Relaxed structures: Ia-3 Gd2O3(110) on Cc Cu2SiSe3(010)

2 cells of Gd2O3(110) on 4 of Cu2SiSe3(010), with [001] along [10-1]; the film is strained by +2.7% and +0.8% in the plane and −1.1% along its normal. The learned potential PET-MAD placed the film on the substrate, for up to three pairs of terminations. DFT then relaxed up to 6 Å on each side of the interface, with the rest of the substrate held and the rest of the film rigid, and the same atoms of each slab alone.

The interface (64 Cu, 80 Gd, 120 O, 96 Se and 32 Si atoms), relaxed in r2SCAN+rVV10:
392
Lattice="8.761 6.3166 0 -9.0905 12.6333 0 0 0 53.76" pbc="T T F"
Se -2.178 5.409 6.677
Se 4.475 5.409 6.677
Se -6.723 11.726 6.677
Se -0.07 11.726 6.677
Se 0.068 2.44 6.835
Se -4.477 8.757 6.835
Se 2.176 8.757 6.835
Se -2.369 15.073 6.835
Si -1.809 3.396 7.532
Si -6.354 9.713 7.532
Si 0.299 9.713 7.532
Si -4.247 16.029 7.532
Cu -3.982 6.58 7.682
Cu 2.671 6.58 7.682
Cu -8.527 12.896 7.682
Cu -1.874 12.897 7.682
Cu -1.288 6.154 8.776
Cu 5.365 6.154 8.776
Se -1.146 8.614 8.829
Se 5.507 8.614 8.829
Cu -5.834 12.471 8.776
Cu 0.819 12.471 8.776
Se -5.691 14.931 8.829
Se 0.962 14.931 8.829
Cu 1.105 3.074 8.922
Cu -3.441 9.391 8.922
Cu 3.213 9.391 8.922
Cu -1.333 15.707 8.922
Se 1.075 5.5 9.048
Se -3.471 11.817 9.048
Se 3.182 11.817 9.048
Se -1.363 18.133 9.048
Cu 4.363 3.161 10.837
Cu -0.182 9.478 10.837
Cu 6.471 9.478 10.837
Cu 1.925 15.794 10.837
Se 0.008 2.242 10.945
Se -2.266 5.552 10.891
Se 4.387 5.552 10.891
Si 2.21 6.156 10.865
Se -4.537 8.559 10.945
Se 2.116 8.559 10.945
Se -6.812 11.869 10.891
Se -0.159 11.869 10.891
Si -2.335 12.473 10.865
Si 4.318 12.473 10.865
Se -2.429 14.876 10.945
Si -0.227 18.789 10.865
Se 1.055 5.404 12.789
Se -3.49 11.721 12.789
Se 3.163 11.721 12.789
Se -1.382 18.038 12.789
Si 1.179 3.006 12.86
Cu -1.218 6.314 12.884
Cu 5.435 6.314 12.884
Se -1.196 8.702 12.859
Se 5.457 8.702 12.859
Si -3.366 9.323 12.86
Si 3.287 9.323 12.86
Cu -5.763 12.631 12.884
Cu 0.89 12.631 12.884
Se -5.741 15.019 12.859
Se 0.912 15.019 12.859
Si -1.258 15.639 12.86
Se 0.04 2.358 14.698
Cu -4.49 6.3 14.733
Cu 2.163 6.3 14.733
Se -4.506 8.675 14.698
Se 2.147 8.675 14.698
Cu -9.036 12.616 14.733
Cu -2.383 12.616 14.733
Se -2.398 14.992 14.698
Cu -2.218 3.141 14.848
Cu -6.763 9.458 14.848
Cu -0.11 9.458 14.848
Cu -4.655 15.774 14.848
Se -2.233 5.517 14.883
Se 4.42 5.517 14.883
Se -6.778 11.833 14.883
Se -0.125 11.833 14.883
Cu 1.054 3.156 16.696
Se 1.076 5.544 16.722
Si -1.094 6.164 16.721
Si 5.559 6.164 16.721
Cu -3.491 9.473 16.696
Cu 3.162 9.473 16.696
Se -3.469 11.861 16.722
Se 3.184 11.861 16.722
Si -5.639 12.481 16.721
Si 1.014 12.481 16.721
Cu -1.383 15.789 16.696
Se -1.361 18.177 16.722
Se -1.218 8.563 16.792
Se 5.435 8.563 16.792
Se -5.763 14.879 16.792
Se 0.89 14.879 16.792
Se -2.272 5.404 18.632
Se 4.381 5.404 18.632
Se -6.817 11.721 18.632
Se -0.164 11.721 18.632
Se 0.023 2.386 18.701
Si -2.147 3.006 18.703
Cu -4.545 6.314 18.727
Cu 2.108 6.314 18.727
Se -4.523 8.702 18.701
Se 2.13 8.702 18.701
Si -6.693 9.323 18.703
Si -0.04 9.323 18.703
Cu -9.09 12.631 18.727
Cu -2.437 12.631 18.727
Se -2.415 15.019 18.701
Si -4.585 15.639 18.703
Se -1.179 8.675 20.541
Se 5.474 8.675 20.541
Se -5.724 14.992 20.541
Se 0.929 14.992 20.541
Cu -1.164 6.3 20.576
Cu 5.489 6.3 20.576
Cu -5.709 12.616 20.576
Cu 0.944 12.616 20.576
Cu 1.109 3.141 20.691
Se 1.093 5.517 20.726
Cu -3.437 9.458 20.691
Cu 3.216 9.458 20.691
Se -3.452 11.833 20.726
Se 3.201 11.833 20.726
Cu -1.329 15.774 20.691
Se -1.344 18.15 20.726
Cu -2.272 3.156 22.539
Cu -6.817 9.473 22.539
Cu -0.164 9.473 22.539
Cu -4.709 15.789 22.539
Se 0.001 2.246 22.634
Se -2.25 5.544 22.565
Se 4.403 5.544 22.565
Si -4.42 6.164 22.564
Si 2.233 6.164 22.564
Se -4.544 8.563 22.634
Se 2.109 8.563 22.634
Se -6.795 11.861 22.565
Se -0.142 11.861 22.565
Si -8.965 12.481 22.564
Si -2.312 12.481 22.564
Se -2.436 14.879 22.634
Si 1.185 3.015 24.545
Se 1.06 5.413 24.466
Cu 5.448 6.375 24.523
Se 5.428 8.735 24.539
Si -3.333 9.316 24.51
Se -3.479 11.715 24.493
Se 3.161 11.731 24.476
Se -5.744 15.014 24.51
Se 0.882 14.964 24.465
Se -1.396 18.026 24.465
Cu -1.242 6.316 24.609
Se -1.166 8.704 24.556
Si 3.241 9.338 24.575
Cu -5.745 12.636 24.571
Cu 0.858 12.578 24.633
Si -1.27 15.611 24.57
Se -0.018 2.362 26.35
Cu 2.361 6.332 26.294
Se -4.552 8.598 26.274
Cu -6.732 9.508 26.335
Cu -4.393 6.236 26.422
Se 2.083 8.681 26.393
Cu -8.985 12.616 26.351
Se -2.412 14.937 26.421
Cu -2.253 3.21 26.5
Se 4.552 5.487 26.52
Se -6.775 11.833 26.54
Cu -4.65 15.772 26.508
Cu -0.177 9.517 26.594
Cu -2.427 12.524 26.559
Se -2.126 5.558 26.704
Se -0.133 11.887 26.678
Cu -3.139 9.561 27.833
Cu 1.024 3.143 28.291
Se 1.261 5.595 28.264
Se 5.338 8.587 28.346
Se 3.118 11.715 28.252
Se 1.062 15.025 28.315
Cu -1.266 15.746 28.322
Se -1.302 18.206 28.342
Si -0.84 6.343 28.449
Si 5.595 6.305 28.425
Si 1.114 12.759 28.413
Se -5.799 14.856 28.36
Se -3.65 11.74 28.493
Si -5.787 12.602 28.46
Se -1.162 8.603 28.599
Cu 3.02 9.295 28.586
O -6.518 12.102 29.849
O -1.399 5.842 29.899
O 0.497 12.385 29.875
O 0.536 2.895 30.145
Gd -3.713 6.485 30.207
O -1.6 15.385 30.206
Gd -3.816 16.01 30.249
O 2.31 8.847 30.365
Gd -1.624 3.466 30.463
Gd 3.012 6.67 30.464
Gd -5.947 9.784 30.455
Gd -1.815 13.105 30.462
Gd 0.488 0.715 30.588
O -5.493 7.68 30.749
Gd 0.419 10.103 30.654
O 3.422 4.493 30.816
O 7.186 7.692 30.924
O 5.11 10.822 30.976
O -1.624 10.971 30.965
O -3.827 13.94 30.977
Gd 1.672 3.787 31.932
O -2.867 7.405 32.035
O -4.679 10.653 32.042
Gd 1.529 13.285 31.991
O 1.559 6.191 32.123
O 4.272 7.472 32.108
O 1.437 15.7 32.099
O -3.053 16.897 32.13
Gd -0.722 6.546 32.233
Gd 3.604 9.685 32.177
Gd -5.283 12.89 32.228
Gd -0.894 16.04 32.217
O 1.857 1.45 32.287
O -0.344 8.795 32.343
O 1.657 11.009 32.318
O -0.49 18.28 32.31
O -0.644 4.226 32.353
O -0.707 13.652 32.366
Gd 6.343 6.492 32.508
Gd -2.546 9.699 32.458
O 4.877 10.729 33.837
O -4.056 13.862 33.828
O 2.834 4.124 33.891
Gd 3.014 6.52 33.891
Gd -5.887 9.706 33.901
O 2.678 13.623 33.871
Gd -3.806 6.71 34.076
O 7.442 7.822 34.059
Gd 0.578 9.892 34.127
O -1.495 10.974 34.062
Gd -8.346 13.049 34.106
Gd -3.991 16.194 34.098
O 2.648 8.816 34.18
O -6.261 11.964 34.194
Gd -1.715 3.774 34.326
O -1.541 6.178 34.304
Gd -1.864 13.25 34.327
O -1.723 15.61 34.327
O 5.146 5.874 34.447
O -3.763 9.047 34.399
O 1.926 6.14 35.823
O -0.536 8.783 35.815
Gd 3.746 10.113 35.751
Gd -5.18 13.271 35.751
O 1.761 15.615 35.823
O -0.7 18.258 35.815
O 1.678 1.485 35.922
O 1.514 10.96 35.922
Gd 2.055 3.765 35.979
O -0.223 4.133 36.036
Gd 6.464 6.946 35.976
Gd -2.461 10.104 35.976
Gd 1.891 13.239 35.979
O -0.388 13.608 36.036
O 5.829 9.199 36.139
O -3.097 12.358 36.139
O 4.106 12.37 36.134
O -4.819 15.528 36.134
Gd -0.323 6.509 36.205
Gd -0.488 15.984 36.205
O 5.05 6.069 37.54
O -3.876 9.228 37.54
O 3.019 9.055 37.625
Gd 0.711 9.655 37.624
O -5.907 12.213 37.625
Gd -8.214 12.813 37.624
O -1.903 5.894 37.761
O -2.067 15.369 37.761
Gd -1.536 3.571 37.852
Gd 2.844 6.731 37.851
O 7.591 7.567 37.943
Gd -6.082 9.889 37.851
O -1.334 10.725 37.943
Gd -1.701 13.046 37.852
Gd 4.978 3.808 38.079
O 2.67 4.407 38.077
Gd -3.948 6.967 38.079
O 2.505 13.882 38.077
O 0.641 7.392 38.162
O 0.476 16.867 38.162
Gd 6.011 6.949 39.497
Gd -2.915 10.107 39.497
O -0.139 4.264 39.564
O 1.419 10.567 39.571
O -7.507 13.725 39.571
O -0.304 13.739 39.564
Gd -0.772 6.514 39.727
O 5.911 9.33 39.668
Gd 3.634 9.695 39.724
O -3.015 12.489 39.668
Gd -5.292 12.853 39.724
Gd -0.937 15.989 39.727
O 4.011 11.977 39.781
O -4.915 15.135 39.781
O 6.226 4.677 39.887
O 3.763 7.321 39.88
O -2.7 7.836 39.887
O -5.163 10.479 39.88
Gd 1.947 3.349 39.952
Gd 1.782 12.824 39.952
O 0.509 7.583 41.287
O 0.344 17.058 41.287
Gd -1.362 3.362 41.372
O 7.238 7.306 41.376
O -1.688 10.465 41.376
Gd -1.527 12.837 41.372
O 3.032 4.654 41.506
O 2.868 14.129 41.506
Gd -3.807 6.729 41.6
Gd 0.571 9.891 41.599
Gd -8.354 13.049 41.599
Gd -3.971 16.204 41.6
O -1.721 5.647 41.694
O -1.886 15.122 41.694
Gd 2.67 6.941 41.825
O 2.831 9.314 41.822
Gd -6.256 10.099 41.825
O -6.095 12.472 41.822
O 0.801 2.72 41.912
O 0.636 12.195 41.912
Gd -0.618 6.961 43.196
O 3.841 11.921 43.246
O -5.084 15.08 43.246
Gd -0.783 16.436 43.196
O 6.263 9.31 43.261
O -2.662 12.469 43.261
Gd 2.079 3.812 43.41
O 6.05 4.669 43.367
Gd 6.43 6.915 43.401
O -2.876 7.827 43.367
Gd -2.495 10.074 43.401
Gd 1.915 13.287 43.41
O 4.181 7.288 43.469
O -4.745 10.447 43.469
O 1.462 6.035 43.564
O -0.252 9.211 43.602
Gd 4.068 9.648 43.605
Gd -4.857 12.806 43.605
O 1.297 15.51 43.564
O -0.417 18.686 43.602
O 0.612 2.955 44.96
O -1.434 5.848 44.957
Gd -3.727 6.494 45.049
O 0.447 12.43 44.96
O -1.598 15.323 44.957
Gd -3.891 15.969 45.049
O 2.473 9.01 45.181
O -6.452 12.169 45.181
Gd -1.579 3.567 45.32
O 3.202 4.395 45.334
Gd -1.744 13.042 45.32
O 3.037 13.87 45.334
Gd 2.872 6.667 45.36
Gd -6.054 9.825 45.36
O 7.052 7.565 45.475
O -1.874 10.723 45.475
Gd 0.601 0.632 45.587
Gd 0.436 10.107 45.587
O 4.962 10.552 45.632
O -3.964 13.71 45.632
Gd 1.471 3.803 46.78
O 1.365 6.088 46.781
Gd 1.306 13.278 46.78
O 1.201 15.563 46.781
Gd -0.75 6.498 46.922
O -2.951 7.443 46.862
O 4.355 7.529 46.939
Gd 3.535 9.638 46.92
O -4.571 10.687 46.939
Gd -5.39 12.797 46.92
Gd -0.915 15.973 46.922
O -3.116 16.918 46.862
O -0.525 8.797 47.041
O -0.69 18.272 47.041
O 2.094 1.643 47.105
Gd 6.296 6.352 47.092
Gd -2.629 9.51 47.092
O 1.93 11.118 47.105
O -0.68 4.237 47.209
O -0.845 13.712 47.209

The strained slab of Ia-3 Gd2O3(110) alone (80 Gd and 120 O atoms), relaxed in r2SCAN+rVV10:
200
Lattice="8.761 6.3166 0 -9.0905 12.6333 0 0 0 30.24" pbc="T T F"
O 0.616 2.895 6.514
O 0.451 12.369 6.514
O -1.428 5.921 6.581
O -1.593 15.396 6.581
Gd -3.59 6.421 6.712
Gd -3.755 15.896 6.712
O 2.19 8.84 6.791
O -6.736 11.998 6.791
Gd -1.456 3.59 6.887
O 3.417 4.53 6.866
Gd 2.881 6.754 6.918
O -5.508 7.689 6.866
Gd -6.045 9.913 6.918
Gd -1.621 13.065 6.887
Gd 0.58 0.741 7.053
O 7.091 7.663 7.096
Gd 0.415 10.216 7.053
O -1.834 10.821 7.096
O 5.023 10.664 7.163
O -3.903 13.822 7.163
Gd 1.726 3.788 8.241
Gd 1.561 13.263 8.241
O 4.216 7.436 8.445
O -4.709 10.595 8.445
O 1.572 6.163 8.517
O -2.938 7.405 8.505
Gd 3.562 9.676 8.533
Gd -5.364 12.835 8.533
O 1.407 15.638 8.517
O -3.103 16.88 8.505
Gd -0.726 6.565 8.604
Gd -0.891 16.04 8.604
O 1.824 1.519 8.748
O -0.404 8.833 8.725
O 1.659 10.994 8.748
O -0.568 18.307 8.725
O -0.563 4.181 8.79
Gd 6.357 6.539 8.838
Gd -2.569 9.697 8.838
O -0.728 13.656 8.79
O 4.864 10.729 10.184
O -4.061 13.887 10.184
O 2.862 4.141 10.259
Gd 3.023 6.51 10.306
Gd -5.902 9.668 10.306
O 2.698 13.616 10.259
O 7.412 7.828 10.418
O -1.514 10.986 10.418
Gd -3.819 6.719 10.518
Gd 0.565 9.886 10.509
Gd -8.361 13.045 10.509
Gd -3.984 16.194 10.518
O 2.638 8.797 10.576
O -6.288 11.955 10.576
Gd -1.725 3.783 10.718
O -1.562 6.15 10.716
Gd -1.89 13.258 10.718
O -1.727 15.625 10.716
O 5.152 5.897 10.81
O -3.773 9.056 10.81
Gd 3.731 10.107 12.138
Gd -5.195 13.265 12.138
O 1.911 6.135 12.21
O -0.551 8.777 12.202
O 1.746 15.61 12.21
O -0.715 18.252 12.202
O 1.663 1.48 12.309
O 1.499 10.955 12.309
Gd 2.04 3.759 12.366
O -0.238 4.128 12.422
Gd 6.449 6.94 12.363
Gd -2.477 10.099 12.363
Gd 1.876 13.234 12.366
O -0.403 13.603 12.422
O 5.814 9.194 12.525
O -3.112 12.352 12.525
O 4.091 12.365 12.52
O -4.835 15.523 12.52
Gd -0.338 6.503 12.592
Gd -0.503 15.978 12.592
O 5.035 6.064 13.927
O -3.891 9.222 13.927
O 3.004 9.05 14.012
Gd 0.696 9.649 14.011
O -5.922 12.208 14.012
Gd -8.229 12.807 14.011
O -1.918 5.889 14.148
O -2.083 15.364 14.148
Gd -1.551 3.565 14.238
Gd 2.829 6.725 14.237
Gd -6.097 9.883 14.237
Gd -1.716 13.04 14.238
O 7.576 7.561 14.33
O -1.349 10.72 14.33
Gd 4.963 3.803 14.466
O 2.655 4.402 14.464
Gd -3.963 6.961 14.466
O 0.626 7.386 14.549
O 2.49 13.877 14.464
O 0.461 16.861 14.549
Gd 5.996 6.944 15.884
Gd -2.93 10.102 15.884
O -0.154 4.259 15.95
O 1.404 10.561 15.957
O -7.522 13.72 15.957
O -0.319 13.734 15.95
Gd -0.787 6.509 16.113
O 5.896 9.325 16.055
Gd 3.619 9.689 16.111
O -3.03 12.483 16.055
Gd -5.307 12.847 16.111
Gd -0.952 15.984 16.113
O 3.996 11.971 16.168
O -4.93 15.13 16.168
Gd 1.932 3.343 16.339
O 6.21 4.672 16.274
O 3.748 7.316 16.267
O -2.715 7.83 16.274
O -5.178 10.474 16.267
Gd 1.767 12.818 16.339
O 0.493 7.578 17.673
O 0.329 17.053 17.673
Gd -1.377 3.356 17.759
O 7.223 7.301 17.762
O -1.703 10.459 17.762
Gd -1.542 12.831 17.759
O 3.017 4.649 17.892
O 2.853 14.124 17.892
Gd -3.822 6.724 17.986
Gd 0.556 9.885 17.986
Gd -8.369 13.043 17.986
Gd -3.986 16.199 17.986
O -1.736 5.641 18.081
O -1.901 15.116 18.081
Gd 2.655 6.936 18.211
O 2.816 9.308 18.208
Gd -6.271 10.094 18.211
O -6.11 12.467 18.208
O 0.786 2.715 18.299
O 0.621 12.19 18.299
Gd -0.633 6.955 19.583
O 6.248 9.305 19.647
O 3.826 11.916 19.633
O -2.677 12.463 19.647
O -5.1 15.074 19.633
Gd -0.798 16.43 19.583
Gd 2.064 3.806 19.797
O 6.035 4.663 19.753
Gd 6.415 6.91 19.788
O -2.891 7.822 19.753
Gd -2.51 10.068 19.788
Gd 1.9 13.281 19.797
O 4.166 7.283 19.855
O -4.76 10.441 19.855
O 1.446 6.03 19.95
O -0.267 9.206 19.989
Gd 4.053 9.642 19.991
Gd -4.872 12.801 19.991
O 1.282 15.504 19.95
O -0.432 18.681 19.989
O 0.597 2.95 21.347
O -1.449 5.843 21.343
O 0.432 12.425 21.347
O -1.613 15.318 21.343
Gd -3.742 6.488 21.435
Gd -3.907 15.963 21.435
O 2.458 9.005 21.568
O -6.467 12.163 21.568
Gd -1.594 3.561 21.706
O 3.187 4.389 21.72
Gd 2.856 6.661 21.747
Gd -6.069 9.82 21.747
Gd -1.759 13.036 21.706
O 3.022 13.864 21.72
O 7.037 7.56 21.861
O -1.889 10.718 21.861
Gd 0.586 0.627 21.973
Gd 0.421 10.102 21.973
O 4.947 10.546 22.019
O -3.979 13.705 22.019
Gd 1.456 3.797 23.167
O 1.35 6.082 23.168
O -2.966 7.438 23.249
Gd 1.291 13.272 23.167
O 1.186 15.557 23.168
O -3.131 16.913 23.249
Gd -0.765 6.493 23.309
O 4.34 7.524 23.326
Gd 3.52 9.633 23.306
O -4.586 10.682 23.326
Gd -5.405 12.791 23.306
Gd -0.93 15.968 23.309
O -0.54 8.791 23.427
O -0.705 18.266 23.427
O 2.079 1.638 23.492
Gd 6.281 6.346 23.479
Gd -2.644 9.505 23.479
O 1.915 11.113 23.492
O -0.695 4.232 23.595
O -0.86 13.707 23.595
